Relaxed structures: I4/mcm W2B(101) on Fm-3m TiN(100)

4 cells of W2B(101) on 9 of TiN(100), with [11-1] along [011]; the film is strained by +3.6% and −3.9% in the plane and +0.3% along its normal. The learned potential PET-MAD placed the film on the substrate, for up to three pairs of terminations. DFT then relaxed up to 6 Å on each side of the interface, with the rest of the substrate held and the rest of the film rigid, and the same atoms of each slab alone.

The interface (28 B, 54 N, 54 Ti and 56 W atoms), relaxed in r2SCAN+rVV10:
192
Lattice="-8.9787 0 0 -2.9929 -8.9787 0 0 0 38.4" pbc="T T F"
N -8.977 -5.986 7.222
N -5.984 -5.986 7.222
N -2.992 -5.986 7.222
N -8.977 -2.993 7.222
N -5.984 -2.993 7.222
N -2.992 -2.993 7.222
N -8.977 0 7.222
N -5.984 0 7.222
N -2.991 0 7.222
Ti -10.475 -7.485 7.405
Ti -7.482 -7.485 7.405
Ti -4.489 -7.485 7.405
Ti -7.482 -4.492 7.405
Ti -4.489 -4.492 7.405
Ti -1.496 -4.492 7.405
Ti -7.482 -1.499 7.405
Ti -4.489 -1.499 7.405
Ti -1.496 -1.499 7.405
N -10.475 -7.484 9.386
N -7.482 -7.484 9.386
N -4.49 -7.484 9.386
Ti -8.981 -5.988 9.406
Ti -5.988 -5.988 9.406
Ti -2.995 -5.988 9.406
N -7.482 -4.491 9.386
N -4.49 -4.491 9.386
N -1.497 -4.491 9.386
Ti -8.981 -2.995 9.406
Ti -5.988 -2.995 9.406
Ti -2.995 -2.995 9.406
N -7.483 -1.498 9.386
N -4.49 -1.498 9.386
N -1.497 -1.498 9.386
Ti -5.988 -0.002 9.406
Ti -2.995 -0.002 9.406
Ti -0.002 -0.002 9.406
Ti -10.478 -7.482 11.486
Ti -7.485 -7.482 11.486
Ti -4.492 -7.482 11.486
N -8.979 -5.987 11.515
N -5.986 -5.987 11.515
N -2.993 -5.987 11.515
Ti -7.485 -4.49 11.486
Ti -4.492 -4.49 11.486
Ti -1.499 -4.49 11.486
N -8.979 -2.994 11.515
N -5.986 -2.994 11.515
N -2.993 -2.994 11.515
Ti -7.485 -1.497 11.486
Ti -4.492 -1.497 11.486
Ti -1.499 -1.497 11.486
N -5.986 -0.001 11.515
N -2.993 -0.001 11.515
N -0.001 -0.001 11.515
Ti -8.989 -8.963 13.609
Ti -5.98 -8.974 13.615
Ti -2.993 -8.971 13.63
N -10.472 -7.473 13.626
N -7.488 -7.475 13.62
N -4.49 -7.473 13.585
Ti -8.985 -5.976 13.646
Ti -5.985 -5.984 13.607
Ti -2.99 -5.982 13.636
N -7.488 -4.495 13.61
N -4.489 -4.491 13.624
N -1.501 -4.49 13.64
Ti -8.993 -2.996 13.642
Ti -5.989 -3.009 13.62
Ti -2.99 -3.01 13.6
N -7.486 -1.495 13.583
N -4.491 -1.502 13.567
N -1.501 -1.5 13.598
N -8.98 -8.975 15.742
N -5.986 -8.971 15.675
N -3 -8.967 15.703
Ti -4.495 -7.427 15.688
N -8.984 -2.996 15.728
N -5.996 -2.998 15.706
Ti -7.458 -1.469 15.676
Ti -4.487 -1.515 15.662
Ti -1.529 -1.534 15.677
Ti -10.479 -7.463 15.788
Ti -7.491 -7.481 15.762
N -8.985 -5.994 15.813
N -6.001 -5.979 15.772
N -2.985 -5.973 15.811
Ti -7.504 -4.535 15.758
Ti -4.478 -4.474 15.781
Ti -1.512 -4.492 15.841
N -2.984 -3.006 15.774
N -4.459 -1.52 17.62
Ti -3.065 -8.976 17.713
N -4.497 -7.473 17.712
Ti -6.045 -2.924 17.729
Ti -2.946 -0.059 17.684
N -7.489 -4.458 17.813
Ti -8.929 -2.858 17.766
N -7.473 -1.494 17.793
N -10.507 -7.55 17.931
N -7.464 -7.589 17.939
N -4.553 -4.435 17.898
N -1.51 -1.45 17.929
Ti -5.944 -0.056 17.876
Ti -8.96 -6.019 17.971
Ti -6.009 -6.01 18.021
Ti -3.097 -6 17.986
N -10.432 -4.431 17.959
Ti -3.02 -2.945 18.226
W -6.833 -8.192 19.987
W -10.949 -8.116 19.987
W -9.718 -4.056 19.992
W -4.965 -4.041 19.971
W -1.631 -1.236 20.163
B -5.306 -6.329 20.307
B -3.92 -1.862 20.255
B -9.724 -6.242 20.357
B -8.565 -2.074 20.375
W -6.107 -1.272 20.497
W -7.502 -5.684 20.618
W -3.012 -5.822 20.737
W -4.482 -7.933 21.662
W -7.358 -3.37 21.692
W -2.837 -3.323 21.696
W -8.933 -7.833 21.759
B -5.065 -2.772 21.95
B -9.567 -2.685 21.886
B -6.658 -7.281 22.118
B -11.22 -7.405 22.208
W -8.369 -0.721 22.23
W -3.858 -0.691 22.27
W -9.814 -5.151 22.39
W -5.343 -5.198 22.362
W -6.139 -1.332 23.529
W -1.643 -1.329 23.525
W -7.626 -5.803 23.584
W -3.144 -5.815 23.585
B -3.336 -8.201 23.742
B -7.837 -8.21 23.812
B -6.383 -3.731 23.854
B -1.915 -3.73 23.867
W -5.566 -7.669 24.134
W -8.6 -3.152 24.114
W -4.108 -3.152 24.116
W -10.067 -7.677 24.166
W -9.924 -5.271 25.355
W -5.435 -5.271 25.355
W -8.428 -0.782 25.355
W -3.938 -0.782 25.355
B -7.652 -4.695 25.645
B -3.163 -4.695 25.645
B -6.156 -0.206 25.645
B -1.667 -0.206 25.645
W -7.876 -7.092 25.924
W -3.387 -7.092 25.924
W -6.38 -2.603 25.924
W -1.89 -2.603 25.924
W -10.172 -7.724 27.167
W -5.683 -7.724 27.167
W -8.675 -3.235 27.167
W -4.186 -3.235 27.167
B -8.885 -5.614 27.441
B -4.395 -5.614 27.441
B -7.388 -1.125 27.441
B -2.899 -1.125 27.441
W -6.623 -5.052 27.735
W -2.134 -5.052 27.735
W -5.127 -0.562 27.735
W -0.637 -0.562 27.735
W -7.966 -7.163 28.941
W -3.477 -7.163 28.941
W -6.47 -2.674 28.941
W -1.981 -2.674 28.941
B -10.206 -6.588 29.222
B -5.717 -6.588 29.222
B -8.71 -2.099 29.222
B -4.22 -2.099 29.222
W -8.86 -4.512 29.621
W -4.371 -4.512 29.621
W -7.364 -0.022 29.621
W -2.874 -0.022 29.621
W -6.65 -5.155 30.794
W -2.16 -5.155 30.794
W -5.153 -0.665 30.794
W -0.664 -0.665 30.794
B -11.374 -7.518 31.059
B -6.885 -7.518 31.059
B -9.878 -3.029 31.059
B -5.388 -3.029 31.059
W -9.085 -7.058 31.19
W -4.596 -7.058 31.19
W -7.589 -2.568 31.19
W -3.1 -2.568 31.19

The strained slab of I4/mcm W2B(101) alone (28 B and 56 W atoms), relaxed in r2SCAN+rVV10:
84
Lattice="-8.9787 0 0 -2.9929 -8.9787 0 0 0 25.6" pbc="T T F"
W -11.123 -8.452 7.269
W -6.635 -8.452 7.269
B -9.753 -6.247 7.274
B -5.263 -6.246 7.273
W -9.627 -3.962 7.269
W -5.138 -3.962 7.269
B -8.256 -1.757 7.273
B -3.767 -1.757 7.274
W -7.484 -5.816 7.727
W -2.994 -5.816 7.726
W -5.987 -1.327 7.726
W -1.498 -1.327 7.726
W -8.961 -7.834 8.785
W -4.472 -7.834 8.785
W -7.464 -3.345 8.785
W -2.975 -3.345 8.785
B -11.192 -7.318 9.293
B -6.703 -7.319 9.293
B -9.696 -2.829 9.293
B -5.207 -2.829 9.293
W -9.841 -5.198 9.464
W -5.352 -5.198 9.464
W -8.345 -0.709 9.464
W -3.855 -0.709 9.464
W -7.633 -5.777 10.719
W -3.144 -5.777 10.719
W -6.137 -1.287 10.719
W -1.648 -1.288 10.719
B -7.842 -8.165 10.901
B -3.353 -8.165 10.901
B -6.345 -3.675 10.901
B -1.856 -3.675 10.901
W -10.065 -7.644 11.293
W -5.576 -7.644 11.293
W -8.569 -3.155 11.293
W -4.08 -3.155 11.293
W -9.928 -5.249 12.507
W -5.438 -5.249 12.507
W -8.431 -0.76 12.507
W -3.942 -0.76 12.507
B -7.656 -4.673 12.797
B -3.167 -4.673 12.797
B -6.16 -0.184 12.797
B -1.67 -0.184 12.797
W -7.88 -7.07 13.076
W -3.39 -7.07 13.076
W -6.383 -2.581 13.076
W -1.894 -2.581 13.076
W -10.176 -7.702 14.319
W -5.686 -7.702 14.319
W -8.679 -3.213 14.319
W -4.19 -3.213 14.319
B -8.888 -5.592 14.593
B -4.399 -5.592 14.593
B -7.392 -1.103 14.593
B -2.902 -1.103 14.593
W -6.627 -5.03 14.887
W -2.138 -5.03 14.887
W -5.131 -0.54 14.887
W -0.641 -0.54 14.887
W -7.97 -7.141 16.093
W -3.481 -7.141 16.093
W -6.474 -2.652 16.093
W -1.984 -2.652 16.093
B -10.21 -6.566 16.374
B -5.721 -6.566 16.374
B -8.713 -2.077 16.374
B -4.224 -2.077 16.374
W -8.864 -4.49 16.773
W -4.374 -4.49 16.773
W -7.367 -0.001 16.773
W -2.878 -0.001 16.773
W -6.653 -5.133 17.946
W -2.164 -5.133 17.946
W -5.157 -0.643 17.946
W -0.667 -0.643 17.946
B -11.378 -7.496 18.211
B -6.889 -7.496 18.211
B -9.881 -3.007 18.211
B -5.392 -3.007 18.211
W -9.089 -7.036 18.342
W -4.6 -7.036 18.342
W -7.593 -2.546 18.342
W -3.103 -2.546 18.342
